Relaxed surfaces of O9Ca6Y2 (P-3m1)

Miller indices refer to the conventional cell with roughly a = 3.5 Å, c = 22.5 Å. A slab's termination, or an adsorbate's site, needn't be the most stable one. Unless it was free, the lattice is the bulk crystal's, which may come from another functional.

A (0001) slab (6 Ca, 9 O and 2 Y atoms), relaxed in r2SCAN:
17
Lattice="3.4834 0 0 -1.7417 3.0167 0 0 0 36.0543" pbc="T T F"
O 0 2.011 7.612
Y 1.742 1.006 8.35
O 0 0 9.877
Ca 0 2.011 11.219
O 1.742 1.006 12.581
Ca 0 0 13.942
O 0 2.011 15.304
Ca 1.742 1.006 16.665
O 0 0 18.027
Ca 0 2.011 19.389
O 1.742 1.006 20.75
Ca 0 0 22.112
O 0 2.011 23.473
Ca 1.742 1.006 24.835
O 0 0 26.177
Y 0 2.011 27.704
O 1.742 1.006 28.443

A (0001) slab with F added as an adsorbate (18 Ca, 1 F, 27 O and 6 Y atoms, net moment 1 μB), relaxed in r2SCAN with the first 42 atoms held:
52
Lattice="0 6.0334 0 -5.2251 3.0167 0 0 0 36.0543" pbc="T T F"
O -3.483 2.011 6.362
O 0 2.011 6.362
O -1.742 5.028 6.362
Y -1.742 1.006 7.1
Y -3.483 4.022 7.1
Y 0 4.022 7.1
O 0 0 8.627
O -1.742 3.017 8.627
O -3.483 6.033 8.627
Ca -3.483 2.011 9.969
Ca 0 2.011 9.969
Ca -1.742 5.028 9.969
O -1.742 1.006 11.331
O -3.483 4.022 11.331
O 0 4.022 11.331
Ca 0 0 12.692
Ca -1.742 3.017 12.692
Ca -3.483 6.033 12.692
O -3.483 2.011 14.054
O 0 2.011 14.054
O -1.742 5.028 14.054
Ca -1.742 1.006 15.415
Ca -3.483 4.022 15.415
Ca 0 4.022 15.415
O 0 0 16.777
O -1.742 3.017 16.777
O -3.483 6.033 16.777
Ca -3.483 2.011 18.139
Ca 0 2.011 18.139
Ca -1.742 5.028 18.139
O -1.742 1.006 19.5
O -3.483 4.022 19.5
O 0 4.022 19.5
Ca 0 0 20.862
Ca -1.742 3.017 20.862
Ca -3.483 6.033 20.862
O -3.483 2.011 22.223
O 0 2.011 22.223
O -1.742 5.028 22.223
Ca -1.742 1.006 23.585
Ca -3.483 4.022 23.585
Ca 0 4.022 23.585
O -1.742 2.811 24.89
O -5.047 3.12 24.89
O -3.661 6.136 24.89
Y -3.483 2.012 26.349
Y -5.224 5.027 26.349
O -1.741 1.026 27.279
O -3.501 4.012 27.281
O -5.208 7.029 27.278
Y -1.741 5.028 28.081
F -1.737 5.029 30.062

A (0001) slab with F added as an adsorbate (18 Ca, 1 F, 27 O and 6 Y atoms, net moment 1 μB), relaxed in r2SCAN with the first 42 atoms held:
52
Lattice="0 6.0334 0 -5.2251 3.0167 0 0 0 36.0543" pbc="T T F"
O -3.483 2.011 6.362
O 0 2.011 6.362
O -1.742 5.028 6.362
Y -1.742 1.006 7.1
Y -3.483 4.022 7.1
Y 0 4.022 7.1
O 0 0 8.627
O -1.742 3.017 8.627
O -3.483 6.033 8.627
Ca -3.483 2.011 9.969
Ca 0 2.011 9.969
Ca -1.742 5.028 9.969
O -1.742 1.006 11.331
O -3.483 4.022 11.331
O 0 4.022 11.331
Ca 0 0 12.692
Ca -1.742 3.017 12.692
Ca -3.483 6.033 12.692
O -3.483 2.011 14.054
O 0 2.011 14.054
O -1.742 5.028 14.054
Ca -1.742 1.006 15.415
Ca -3.483 4.022 15.415
Ca 0 4.022 15.415
O 0 0 16.777
O -1.742 3.017 16.777
O -3.483 6.033 16.777
Ca -3.483 2.011 18.139
Ca 0 2.011 18.139
Ca -1.742 5.028 18.139
O -1.742 1.006 19.5
O -3.483 4.022 19.5
O 0 4.022 19.5
Ca 0 0 20.862
Ca -1.742 3.017 20.862
Ca -3.483 6.033 20.862
O -3.483 2.011 22.223
O 0 2.011 22.223
O -1.742 5.028 22.223
Ca -1.742 1.006 23.585
Ca -3.483 4.022 23.585
Ca 0 4.022 23.585
O -1.752 3.027 24.91
O -3.482 6.02 24.91
O -5.224 3.017 24.952
Y -1.602 5.108 26.427
Y -0.019 1.958 26.493
Y -3.54 8.055 26.494
O -0.015 3.903 27.146
O -1.853 7.086 27.143
O -3.286 4.136 27.185
F -4.874 3.221 27.988

A (0001) slab (18 Ca, 27 O and 6 Y atoms), relaxed in r2SCAN with the first 42 atoms held:
51
Lattice="0 6.0334 0 -5.2251 3.0167 0 0 0 36.0543" pbc="T T F"
O -3.483 2.011 6.362
O 0 2.011 6.362
O -1.742 5.028 6.362
Y -1.742 1.006 7.1
Y -3.483 4.022 7.1
Y 0 4.022 7.1
O 0 0 8.627
O -1.742 3.017 8.627
O -3.483 6.033 8.627
Ca -3.483 2.011 9.969
Ca 0 2.011 9.969
Ca -1.742 5.028 9.969
O -1.742 1.006 11.331
O -3.483 4.022 11.331
O 0 4.022 11.331
Ca 0 0 12.692
Ca -1.742 3.017 12.692
Ca -3.483 6.033 12.692
O -3.483 2.011 14.054
O 0 2.011 14.054
O -1.742 5.028 14.054
Ca -1.742 1.006 15.415
Ca -3.483 4.022 15.415
Ca 0 4.022 15.415
O 0 0 16.777
O -1.742 3.017 16.777
O -3.483 6.033 16.777
Ca -3.483 2.011 18.139
Ca 0 2.011 18.139
Ca -1.742 5.028 18.139
O -1.742 1.006 19.5
O -3.483 4.022 19.5
O 0 4.022 19.5
Ca 0 0 20.862
Ca -1.742 3.017 20.862
Ca -3.483 6.033 20.862
O -3.483 2.011 22.223
O 0 2.011 22.223
O -1.742 5.028 22.223
Ca -1.742 1.006 23.585
Ca -3.483 4.022 23.585
Ca 0 4.022 23.585
O 0 0 24.929
O -1.742 3.016 24.929
O -3.483 6.033 24.929
Y -0.001 2.01 26.457
Y -1.742 5.027 26.456
Y -3.484 8.044 26.457
O -3.484 4.022 27.196
O -0.001 4.022 27.196
O -1.742 7.038 27.196

A (0001) slab (18 Ca, 27 O and 6 Y atoms), relaxed in HSE06+D4 with the first 42 atoms held:
51
Lattice="0 6.0334 0 -5.2251 3.0167 0 0 0 36.0543" pbc="T T F"
O -3.483 2.011 6.362
O 0 2.011 6.362
O -1.742 5.028 6.362
Y -1.742 1.006 7.1
Y -3.483 4.022 7.1
Y 0 4.022 7.1
O 0 0 8.627
O -1.742 3.017 8.627
O -3.483 6.033 8.627
Ca -3.483 2.011 9.969
Ca 0 2.011 9.969
Ca -1.742 5.028 9.969
O -1.742 1.006 11.331
O -3.483 4.022 11.331
O 0 4.022 11.331
Ca 0 0 12.692
Ca -1.742 3.017 12.692
Ca -3.483 6.033 12.692
O -3.483 2.011 14.054
O 0 2.011 14.054
O -1.742 5.028 14.054
Ca -1.742 1.006 15.415
Ca -3.483 4.022 15.415
Ca 0 4.022 15.415
O 0 0 16.777
O -1.742 3.017 16.777
O -3.483 6.033 16.777
Ca -3.483 2.011 18.139
Ca 0 2.011 18.139
Ca -1.742 5.028 18.139
O -1.742 1.006 19.5
O -3.483 4.022 19.5
O 0 4.022 19.5
Ca 0 0 20.862
Ca -1.742 3.017 20.862
Ca -3.483 6.033 20.862
O -3.483 2.011 22.223
O 0 2.011 22.223
O -1.742 5.028 22.223
Ca -1.742 1.006 23.585
Ca -3.483 4.022 23.585
Ca 0 4.022 23.585
O 0 0 24.912
O -1.742 3.017 24.912
O -3.483 6.033 24.912
Y -3.483 2.011 26.431
Y 0 2.011 26.431
Y -1.742 5.028 26.431
O -1.742 1.006 27.149
O -3.483 4.022 27.149
O 0 4.022 27.149
